Relaxed structures: P-6c2 BaTiSi3O9(0001) on P63mc ZnO(0001)A

2 cells of BaTiSi3O9(0001) on 8 of ZnO(0001)A, with [1-210] along [11-20]; the film is strained by −2.5% and −2.5% in the plane and +2.1% along its normal. The learned potential PET-MAD placed the film on the substrate, for up to three pairs of terminations. DFT then relaxed up to 6 Å on each side of the interface, with the rest of the substrate held and the rest of the film rigid, and the same atoms of each slab alone.

The interface (8 Ba, 144 O, 24 Si, 8 Ti and 72 Zn atoms), relaxed in r2SCAN+rVV10:
256
Lattice="6.4641 0 0 0 11.1961 0 0 0 56" pbc="T T F"
O 1.612 0.902 6.553
O 6.432 3.749 6.559
O 3.259 3.75 6.557
O 4.845 6.5 6.553
O 0.027 9.348 6.557
O 3.2 9.347 6.559
Zn 0.236 2.005 7.135
Zn 2.99 2.005 7.132
Zn 1.613 4.393 7.125
Zn 4.846 4.667 7.063
Zn 3.468 7.602 7.135
Zn 6.222 7.603 7.132
Zn 4.845 9.991 7.125
Zn 1.614 10.265 7.063
O 3.242 1.861 9.071
O 6.452 1.861 9.075
O 1.615 4.678 9.068
O 4.847 4.666 9.112
O 0.01 7.459 9.071
O 3.22 7.459 9.075
O 1.615 10.264 9.112
O 4.848 10.276 9.068
Zn 1.615 0.912 9.711
Zn 4.846 0.931 9.714
Zn 3.249 3.742 9.709
Zn 6.445 3.743 9.71
Zn 1.614 6.529 9.714
Zn 4.847 6.51 9.711
Zn 0.017 9.341 9.709
Zn 3.213 9.341 9.71
O 1.616 0.933 11.68
O 4.848 0.933 11.68
O 0 3.732 11.68
O 3.232 3.732 11.68
O 1.616 6.531 11.68
O 4.848 6.531 11.68
O 0 9.33 11.68
O 3.232 9.33 11.68
Zn 0 1.866 12.306
Zn 3.232 1.866 12.306
Zn 1.616 4.665 12.306
Zn 4.848 4.665 12.306
Zn 0 7.464 12.306
Zn 3.232 7.464 12.306
Zn 1.616 10.263 12.306
Zn 4.848 10.263 12.306
O 0 1.866 14.281
O 3.232 1.866 14.281
O 1.616 4.665 14.281
O 4.848 4.665 14.281
O 0 7.464 14.281
O 3.232 7.464 14.281
O 1.616 10.263 14.281
O 4.848 10.263 14.281
Zn 1.616 0.933 14.907
Zn 4.848 0.933 14.907
Zn 0 3.732 14.907
Zn 3.232 3.732 14.907
Zn 1.616 6.531 14.907
Zn 4.848 6.531 14.907
Zn 0 9.33 14.907
Zn 3.232 9.33 14.907
O 1.616 0.933 16.882
O 4.848 0.933 16.882
O 0 3.732 16.882
O 3.232 3.732 16.882
O 1.616 6.531 16.882
O 4.848 6.531 16.882
O 0 9.33 16.882
O 3.232 9.33 16.882
Zn 0 1.866 17.508
Zn 3.232 1.866 17.508
Zn 1.616 4.665 17.508
Zn 4.848 4.665 17.508
Zn 0 7.464 17.508
Zn 3.232 7.464 17.508
Zn 1.616 10.263 17.508
Zn 4.848 10.263 17.508
O 0 1.866 19.483
O 3.232 1.866 19.483
O 1.616 4.665 19.483
O 4.848 4.665 19.483
O 0 7.464 19.483
O 3.232 7.464 19.483
O 1.616 10.263 19.483
O 4.848 10.263 19.483
Zn 1.616 0.933 20.109
Zn 4.848 0.933 20.109
Zn 0 3.732 20.109
Zn 3.232 3.732 20.109
Zn 1.616 6.531 20.109
Zn 4.848 6.531 20.109
Zn 0 9.33 20.109
Zn 3.232 9.33 20.109
O 1.616 0.933 22.084
O 4.848 0.933 22.084
O 0 3.732 22.084
O 3.232 3.732 22.084
O 1.616 6.531 22.084
O 4.848 6.531 22.084
O 0 9.33 22.084
O 3.232 9.33 22.084
Zn 0 1.866 22.709
Zn 3.232 1.866 22.709
Zn 1.616 4.665 22.709
Zn 4.848 4.665 22.709
Zn 0 7.464 22.709
Zn 3.232 7.464 22.709
Zn 1.616 10.263 22.709
Zn 4.848 10.263 22.709
O 3.209 7.45 24.643
O 1.63 10.223 24.644
O 3.227 1.836 24.664
O 6.42 1.921 24.688
O 4.844 4.647 24.68
O 1.615 4.667 24.716
O 6.447 7.483 24.678
O 4.933 10.27 24.68
Zn 1.573 0.903 25.192
Zn 3.279 9.323 25.234
Zn 4.837 0.923 25.329
Zn 3.241 3.699 25.304
Zn 4.824 6.535 25.29
Zn 1.599 6.568 25.336
Zn 6.451 3.775 25.393
Zn 0.06 9.318 25.405
O 1.455 0.833 27.105
O 3.373 9.348 27.139
O 4.764 6.509 27.208
O 4.805 0.918 27.342
O 3.243 3.555 27.279
O 1.539 6.599 27.296
O 6.46 3.807 27.441
O 0.141 9.332 27.416
Zn 6.451 1.874 27.769
Zn 1.743 4.725 27.799
Zn 4.936 10.215 27.812
Zn 3.058 1.708 27.856
Zn 4.728 4.721 28.039
Zn 6.364 7.438 27.981
Zn 1.839 10.216 28.039
Zn 3.227 7.439 28.081
O 3.175 5.435 29.222
O 2.407 0.644 29.414
O 2.681 8.75 29.485
O 5.475 7.254 29.714
O 6.296 1.785 29.911
O 4.913 10.282 30.046
O 5.729 4.556 30.295
O 1.692 3.745 30.491
Si 2.417 5.255 30.624
Si 6.045 6.179 30.738
O 1.207 6.33 30.694
Si 3.593 9.259 30.682
Si 5.524 0.499 30.76
Si 0.166 3.237 30.781
Si 2.722 0.704 30.971
O 4.218 1.334 31.196
O 2.738 10.378 31.547
O 3.777 8.176 31.855
O 1.963 1.626 32.018
O 3.251 5.393 31.991
O 6.393 11.181 31.988
O 6.243 2.873 32.286
O 5.718 6.482 32.292
Ba 0.772 8.697 32.98
Ti 4.029 6.828 33.166
Ti 0.63 1.327 33.292
Ba 3.844 3.178 33.29
O 5.526 1.377 34.34
O 2.362 6.941 34.301
O 4.796 8.179 34.344
O 1.375 11.088 34.327
O 1.542 2.551 34.394
O 4.563 5.462 34.392
Si 5.078 0.671 35.7
O 3.455 0.883 35.699
Si 1.181 3.374 35.7
O 6.103 3.897 35.698
O 2.176 4.673 35.697
Si 5.465 5.403 35.699
Si 1.846 6.269 35.7
O 0.223 6.481 35.699
Si 4.413 8.972 35.7
O 2.87 9.495 35.698
O 5.408 10.271 35.697
Si 2.233 11.001 35.699
O 5.573 1.357 37.064
O 1.53 2.603 37.065
O 4.624 5.487 37.063
O 2.341 6.955 37.064
O 4.762 8.201 37.065
O 1.392 11.085 37.063
Ti 0.677 1.286 38.198
Ba 3.909 3.148 38.201
Ti 3.909 6.884 38.198
Ba 0.677 8.746 38.201
O 2.245 1.358 39.331
O 6.291 2.602 39.334
O 3.192 5.49 39.331
O 5.477 6.956 39.331
O 3.059 8.2 39.334
O 6.424 11.088 39.331
Si 2.739 0.673 40.697
O 4.363 0.882 40.698
Si 0.171 3.376 40.697
O 1.715 3.896 40.696
O 5.64 4.675 40.697
Si 2.353 5.403 40.696
Si 5.971 6.271 40.697
O 1.131 6.48 40.698
Si 3.403 8.974 40.697
O 4.947 9.494 40.696
O 2.408 10.273 40.697
Si 5.585 11.001 40.696
O 2.244 1.362 42.06
O 6.289 2.603 42.061
O 3.194 5.49 42.059
O 5.476 6.96 42.06
O 3.057 8.201 42.061
O 6.426 11.088 42.059
Ti 0.676 1.285 43.195
Ba 3.909 3.147 43.198
Ti 3.908 6.883 43.195
Ba 0.677 8.745 43.198
O 1.522 10.972 44.095
O 4.633 5.43 44.283
O 2.344 7.014 44.343
O 5.729 1.374 44.441
O 1.628 2.512 44.402
O 4.707 8.169 44.446
O 3.51 0.881 45.454
Si 2.234 11.092 45.523
O 2.204 4.719 45.589
Si 5.515 5.273 45.603
Si 1.788 6.278 45.648
O 0.172 6.448 45.615
Si 1.324 3.341 45.75
O 6.215 3.82 45.662
O 5.421 10.282 45.728
Si 5.097 0.701 45.757
Si 4.391 9.026 45.767
O 2.849 9.565 45.852
O 1.214 0.19 46.687
O 4.664 5.33 46.984
O 2.199 6.943 47.075
O 5.308 1.335 47.219
O 1.729 2.743 47.184
O 4.757 8.334 47.219
Ti 3.893 6.771 47.84
Ba 0.792 9.34 48.038
Ti 0.498 1.55 48.228
Ba 4.021 3.299 48.661
O 0.909 0.209 49.291
O 6.256 2.784 49.259
O 3.833 6.364 49.446

The strained slab of P-6c2 BaTiSi3O9(0001) alone (8 Ba, 72 O, 24 Si and 8 Ti atoms), relaxed in r2SCAN+rVV10:
112
Lattice="6.4641 0 0 0 11.1961 0 0 0 33.6" pbc="T T F"
O 4.075 5.737 7.01
O 1.391 1.805 7.127
O 2.594 7.702 7.082
O 0.654 6.262 7.248
O 5.918 4.033 7.428
O 4.678 9.579 7.41
O 4.064 0.966 7.555
Si 5.609 5.681 7.628
Si 2.408 6.015 7.582
O 2.19 10.337 7.556
O 2.12 4.242 7.703
Si 0.841 3.254 7.847
Si 3.143 8.98 7.838
Si 2.393 0.741 7.869
Si 5.064 10.999 8.015
O 6.212 11.153 9.037
O 5.348 6.366 9.132
O 2.632 6.132 9.218
O 0.31 2.739 9.303
O 2.391 1.076 9.431
O 3.294 8.703 9.417
Ba 4.038 3.341 9.947
Ba 0.675 8.498 10.191
Ti 3.894 6.931 10.329
Ti 0.746 1.318 10.489
O 5.571 1.393 11.456
O 1.633 2.548 11.537
O 4.572 5.479 11.488
O 2.379 7.045 11.547
O 4.834 8.18 11.491
O 1.321 11.017 11.503
Si 5.08 0.672 12.837
O 3.457 0.884 12.836
Si 1.183 3.375 12.836
O 6.105 3.898 12.835
O 2.178 4.674 12.834
Si 5.467 5.404 12.836
Si 1.848 6.27 12.837
O 0.225 6.483 12.836
Si 4.415 8.973 12.836
O 2.873 9.496 12.835
O 5.41 10.272 12.834
Si 2.235 11.002 12.836
O 5.575 1.359 14.201
O 1.532 2.604 14.201
O 4.626 5.488 14.2
O 2.343 6.957 14.201
O 4.764 8.202 14.201
O 1.394 11.086 14.2
Ti 0.679 1.287 15.335
Ba 3.911 3.149 15.338
Ti 3.911 6.885 15.335
Ba 0.679 8.747 15.338
O 2.247 1.359 16.468
O 6.293 2.603 16.471
O 3.194 5.492 16.468
O 5.479 6.957 16.468
O 3.061 8.201 16.471
O 6.426 11.09 16.468
Si 2.741 0.675 17.834
O 4.365 0.883 17.835
Si 0.173 3.377 17.834
O 1.717 3.898 17.832
O 5.642 4.676 17.833
Si 2.355 5.404 17.833
Si 5.973 6.273 17.834
O 1.133 6.481 17.835
Si 3.405 8.976 17.834
O 4.949 9.496 17.832
O 2.41 10.274 17.833
Si 5.587 11.002 17.833
O 2.246 1.363 19.197
O 6.291 2.604 19.198
O 3.196 5.491 19.196
O 5.478 6.961 19.197
O 3.059 8.203 19.198
O 6.428 11.089 19.196
Ti 0.678 1.286 20.332
Ba 3.911 3.148 20.335
Ti 3.91 6.884 20.332
Ba 0.679 8.746 20.335
O 1.524 10.973 21.232
O 4.635 5.431 21.42
O 1.63 2.513 21.539
O 2.346 7.015 21.48
O 5.73 1.375 21.578
O 4.709 8.17 21.583
O 3.512 0.882 22.591
O 2.206 4.72 22.725
Si 5.517 5.274 22.74
Si 2.236 11.093 22.66
O 6.217 3.822 22.799
Si 1.79 6.279 22.785
O 0.174 6.449 22.752
Si 5.099 0.702 22.894
Si 1.326 3.342 22.887
Si 4.393 9.027 22.904
O 5.423 10.284 22.865
O 2.852 9.567 22.989
O 1.216 0.191 23.824
O 4.666 5.331 24.121
O 2.201 6.945 24.212
O 1.731 2.744 24.321
O 5.31 1.336 24.356
O 4.759 8.335 24.356
Ti 3.895 6.773 24.977
Ba 0.794 9.341 25.175
Ti 0.5 1.552 25.365
Ba 4.023 3.3 25.799
O 0.911 0.21 26.428
O 6.258 2.785 26.396
O 3.835 6.365 26.583

The interface (8 Ba, 144 O, 24 Si, 8 Ti and 72 Zn atoms), relaxed in r2SCAN+rVV10:
256
Lattice="6.4641 0 0 0 11.1961 0 0 0 56" pbc="T T F"
O 1.612 0.902 6.713
O 6.432 3.749 6.718
O 3.259 3.75 6.716
O 4.845 6.5 6.713
O 0.027 9.348 6.716
O 3.2 9.347 6.718
Zn 4.846 4.667 7.222
Zn 1.614 10.265 7.222
Zn 0.236 2.005 7.294
Zn 2.99 2.005 7.291
Zn 1.613 4.393 7.284
Zn 3.468 7.602 7.294
Zn 6.222 7.603 7.291
Zn 4.845 9.991 7.284
O 3.242 1.861 9.23
O 6.452 1.861 9.234
O 1.615 4.678 9.227
O 0.01 7.459 9.23
O 3.22 7.459 9.234
O 4.848 10.276 9.227
O 4.847 4.666 9.271
O 1.615 10.264 9.271
Zn 1.615 0.912 9.87
Zn 4.846 0.931 9.873
Zn 3.249 3.742 9.868
Zn 6.445 3.743 9.869
Zn 1.614 6.529 9.873
Zn 4.847 6.51 9.87
Zn 0.017 9.341 9.868
Zn 3.213 9.341 9.869
O 1.616 0.933 11.839
O 4.848 0.933 11.839
O 0 3.732 11.839
O 3.232 3.732 11.839
O 1.616 6.531 11.839
O 4.848 6.531 11.839
O 0 9.33 11.839
O 3.232 9.33 11.839
Zn 0 1.866 12.465
Zn 3.232 1.866 12.465
Zn 1.616 4.665 12.465
Zn 4.848 4.665 12.465
Zn 0 7.464 12.465
Zn 3.232 7.464 12.465
Zn 1.616 10.263 12.465
Zn 4.848 10.263 12.465
O 0 1.866 14.441
O 3.232 1.866 14.441
O 1.616 4.665 14.441
O 4.848 4.665 14.441
O 0 7.464 14.441
O 3.232 7.464 14.441
O 1.616 10.263 14.441
O 4.848 10.263 14.441
Zn 1.616 0.933 15.066
Zn 4.848 0.933 15.066
Zn 0 3.732 15.066
Zn 3.232 3.732 15.066
Zn 1.616 6.531 15.066
Zn 4.848 6.531 15.066
Zn 0 9.33 15.066
Zn 3.232 9.33 15.066
O 1.616 0.933 17.041
O 4.848 0.933 17.041
O 0 3.732 17.041
O 3.232 3.732 17.041
O 1.616 6.531 17.041
O 4.848 6.531 17.041
O 0 9.33 17.041
O 3.232 9.33 17.041
Zn 0 1.866 17.667
Zn 3.232 1.866 17.667
Zn 1.616 4.665 17.667
Zn 4.848 4.665 17.667
Zn 0 7.464 17.667
Zn 3.232 7.464 17.667
Zn 1.616 10.263 17.667
Zn 4.848 10.263 17.667
O 0 1.866 19.642
O 3.232 1.866 19.642
O 1.616 4.665 19.642
O 4.848 4.665 19.642
O 0 7.464 19.642
O 3.232 7.464 19.642
O 1.616 10.263 19.642
O 4.848 10.263 19.642
Zn 1.616 0.933 20.268
Zn 4.848 0.933 20.268
Zn 0 3.732 20.268
Zn 3.232 3.732 20.268
Zn 1.616 6.531 20.268
Zn 4.848 6.531 20.268
Zn 0 9.33 20.268
Zn 3.232 9.33 20.268
O 1.616 0.933 22.243
O 4.848 0.933 22.243
O 0 3.732 22.243
O 3.232 3.732 22.243
O 1.616 6.531 22.243
O 4.848 6.531 22.243
O 0 9.33 22.243
O 3.232 9.33 22.243
Zn 0 1.866 22.869
Zn 3.232 1.866 22.869
Zn 1.616 4.665 22.869
Zn 4.848 4.665 22.869
Zn 0 7.464 22.869
Zn 3.232 7.464 22.869
Zn 1.616 10.263 22.869
Zn 4.848 10.263 22.869
O 3.172 1.89 24.841
O 1.561 4.669 24.812
O 0.008 7.469 24.793
O 3.298 7.468 24.816
O 4.831 10.285 24.831
O 0.052 1.843 24.855
O 4.84 4.636 24.884
O 1.629 10.271 24.852
Zn 4.829 0.991 25.379
Zn 1.639 6.551 25.397
Zn 6.462 9.317 25.412
Zn 0.016 3.695 25.523
Zn 3.155 3.756 25.47
Zn 4.901 6.542 25.5
Zn 3.229 9.311 25.475
Zn 1.636 0.899 25.622
O 4.764 1.035 27.324
O 1.717 6.644 27.28
O 6.361 9.304 27.354
O 6.455 3.649 27.535
O 3.037 3.863 27.45
O 5.01 6.496 27.467
O 3.284 9.329 27.472
O 1.685 0.815 27.64
Zn 4.864 10.388 27.75
Zn 4.786 4.598 27.775
Zn 3.341 7.436 28.06
Zn 1.551 9.996 28.123
Zn 6.428 1.774 28.176
Zn 3.216 1.992 28.164
Zn 1.481 4.896 28.196
Zn 0.168 7.449 28.278
O 1.207 8.669 29.637
O 0.638 5.89 29.668
O 6.099 0.802 29.808
O 4.103 2.674 29.753
O 3.303 6.812 29.854
Ti 1.739 7.095 30.739
Ti 4.929 1.617 30.977
Ba 4.911 5.329 31.183
Ba 1.395 10.692 31.361
O 3.253 1.348 31.997
O 5.734 2.909 32.025
O 0.107 7.104 32.034
O 2.435 5.74 32.071
O 2.433 8.447 32.069
O 5.569 0.197 32.248
Si 2.833 2.039 33.391
O 3.139 3.642 33.387
Si 2.156 4.973 33.433
Si 6.085 7.675 33.434
O 1.203 1.82 33.465
Si 0.015 2.931 33.468
O 0.612 4.44 33.517
O 4.454 7.429 33.473
Si 3.203 8.475 33.46
O 6.357 9.293 33.489
O 3.783 10.007 33.6
Si 5.303 10.553 33.569
O 3.351 1.349 34.749
O 5.569 2.811 34.771
O 2.523 5.701 34.82
O 0.096 6.954 34.795
O 2.329 8.391 34.807
O 5.737 0.081 34.93
Ti 4.874 1.438 35.952
Ba 4.873 5.173 35.955
Ti 1.642 7.036 35.952
Ba 1.641 10.771 35.955
O 4.023 0.121 37.088
O 6.441 1.365 37.085
O 4.157 2.831 37.085
O 0.791 5.719 37.088
O 3.209 6.963 37.085
O 0.925 8.429 37.085
Si 3.317 2.918 38.45
O 2.68 4.425 38.45
Si 0.085 8.517 38.45
O 5.912 10.023 38.45
O 2.095 1.841 38.452
Si 0.471 2.05 38.451
O 0.14 3.646 38.45
Si 1.135 4.945 38.451
O 5.327 7.439 38.452
Si 3.703 7.648 38.451
O 3.372 9.245 38.45
Si 4.367 10.543 38.451
O 4.021 0.12 39.815
O 6.441 1.362 39.814
O 4.158 2.831 39.813
O 0.789 5.718 39.815
O 3.209 6.96 39.814
O 0.926 8.429 39.813
Ti 4.873 1.438 40.949
Ti 1.641 7.036 40.949
Ba 4.873 5.174 40.952
Ba 1.641 10.772 40.952
O 5.726 0.127 42.086
O 3.305 1.366 42.083
O 5.589 2.832 42.082
O 2.494 5.725 42.086
O 0.073 6.964 42.083
O 2.357 8.43 42.082
O 1.187 1.84 43.447
Si 2.811 2.053 43.448
Si 6.429 2.918 43.447
O 3.14 3.648 43.444
O 0.603 4.425 43.445
Si 2.145 4.947 43.447
O 4.419 7.438 43.447
Si 6.043 7.65 43.448
Si 3.197 8.516 43.447
O 6.372 9.246 43.444
O 3.835 10.023 43.445
Si 5.377 10.545 43.447
O 3.344 1.276 44.732
O 2.6 5.777 44.741
O 5.799 0.142 44.794
O 5.527 2.849 44.792
O 0.065 6.934 44.83
O 2.279 8.502 44.773
Ti 1.709 7 45.792
Ti 4.859 1.394 45.953
Ba 1.635 11.029 46.091
Ba 4.98 4.975 46.337
O 3.352 7.25 46.852
O 4.26 10.81 46.874
O 1.273 5.589 46.978
O 3.599 2.193 47.067
O 6.314 1.952 47.153
O 0.712 8.371 47.246
Si 6.029 8.522 48.266
Si 1.801 5.072 48.435
Si 3.355 7.585 48.413
Si 4.109 10.54 48.45
O 3.084 4.09 48.577
Si 3.377 2.309 48.706
Si 0.108 2.64 48.658
O 5.03 7.353 48.728
O 3.155 9.182 48.743
O 0.416 4.294 48.855
O 5.645 9.935 48.892
O 1.619 2.061 49.044
O 3.559 0.619 49.202
O 2.351 6.525 49.156
O 5.038 2.593 49.271

The strained slab of P-6c2 BaTiSi3O9(0001) alone (8 Ba, 72 O, 24 Si and 8 Ti atoms), relaxed in r2SCAN+rVV10:
112
Lattice="6.4641 0 0 0 11.1961 0 0 0 33.6" pbc="T T F"
O 4.779 2.038 7.025
O 0.776 5.485 7.233
O 1.829 8.093 7.179
Ba 4.961 4.99 7.755
Ti 1.45 6.748 8.241
Ba 1.721 10.171 8.417
Ti 4.848 1.566 8.618
O 6.252 6.958 9.244
O 5.717 11.193 9.241
O 2.704 5.573 9.292
O 3.163 1.365 9.396
O 5.599 3.005 9.493
O 2.157 8.123 9.781
O 3.804 9.949 10.599
Si 2.291 4.972 10.72
Si 6.046 7.611 10.699
O 6.37 9.227 10.709
Si 5.347 10.491 10.684
O 1.123 1.875 10.836
Si 2.74 2.036 10.819
O 0.716 4.502 10.806
Si 0.005 3.054 10.862
O 3.164 3.593 10.886
Si 3.185 8.427 10.935
O 4.46 7.44 11.012
O 5.664 0.144 12.011
O 0.219 6.947 12.018
O 3.292 1.303 12.127
O 2.587 5.804 12.068
O 5.593 2.893 12.187
O 2.479 8.543 12.369
Ti 4.866 1.437 13.265
Ba 4.866 5.172 13.269
Ti 1.634 7.035 13.265
Ba 1.633 10.77 13.269
O 4.015 0.12 14.401
O 6.433 1.364 14.399
O 4.149 2.83 14.399
O 0.783 5.718 14.401
O 3.201 6.962 14.399
O 0.917 8.428 14.399
O 2.087 1.84 15.766
Si 0.463 2.049 15.765
Si 3.309 2.917 15.763
O 0.132 3.645 15.764
O 2.672 4.424 15.763
Si 1.127 4.944 15.765
O 5.319 7.438 15.766
Si 3.695 7.647 15.765
Si 0.077 8.515 15.763
O 3.364 9.243 15.764
O 5.904 10.022 15.763
Si 4.359 10.542 15.765
O 4.013 0.119 17.129
O 6.433 1.36 17.128
O 4.15 2.83 17.127
O 0.781 5.717 17.129
O 3.201 6.958 17.128
O 0.918 8.428 17.127
Ti 4.865 1.437 18.263
Ba 4.865 5.173 18.265
Ti 1.633 7.035 18.263
Ba 1.633 10.771 18.265
O 5.718 0.126 19.4
O 3.297 1.365 19.396
O 5.581 2.831 19.396
O 2.486 5.724 19.4
O 0.065 6.963 19.396
O 2.349 8.429 19.396
O 1.179 1.839 20.761
Si 2.803 2.051 20.761
Si 6.421 2.917 20.76
O 3.133 3.647 20.758
O 0.595 4.424 20.759
Si 2.138 4.946 20.761
O 4.411 7.437 20.761
Si 6.035 7.649 20.761
Si 3.189 8.515 20.76
O 6.365 9.245 20.758
O 3.827 10.022 20.759
Si 5.37 10.544 20.761
O 3.336 1.275 22.046
O 5.791 0.141 22.107
O 5.519 2.848 22.106
O 2.592 5.776 22.055
O 0.057 6.933 22.143
O 2.271 8.501 22.087
Ti 1.701 6.999 23.106
Ti 4.852 1.393 23.267
Ba 1.627 11.028 23.404
Ba 4.973 4.974 23.651
O 3.344 7.249 24.166
O 4.252 10.809 24.187
O 1.265 5.588 24.292
O 3.591 2.192 24.38
O 6.306 1.95 24.466
O 0.704 8.37 24.56
Si 6.021 8.521 25.58
Si 1.793 5.071 25.749
Si 3.347 7.584 25.726
Si 4.101 10.539 25.764
O 3.076 4.089 25.89
Si 3.369 2.308 26.019
Si 0.101 2.639 25.972
O 5.022 7.352 26.041
O 3.147 9.181 26.057
O 0.408 4.293 26.169
O 5.637 9.934 26.205
O 1.611 2.06 26.357
O 3.551 0.618 26.516
O 2.343 6.524 26.47
O 5.03 2.592 26.585
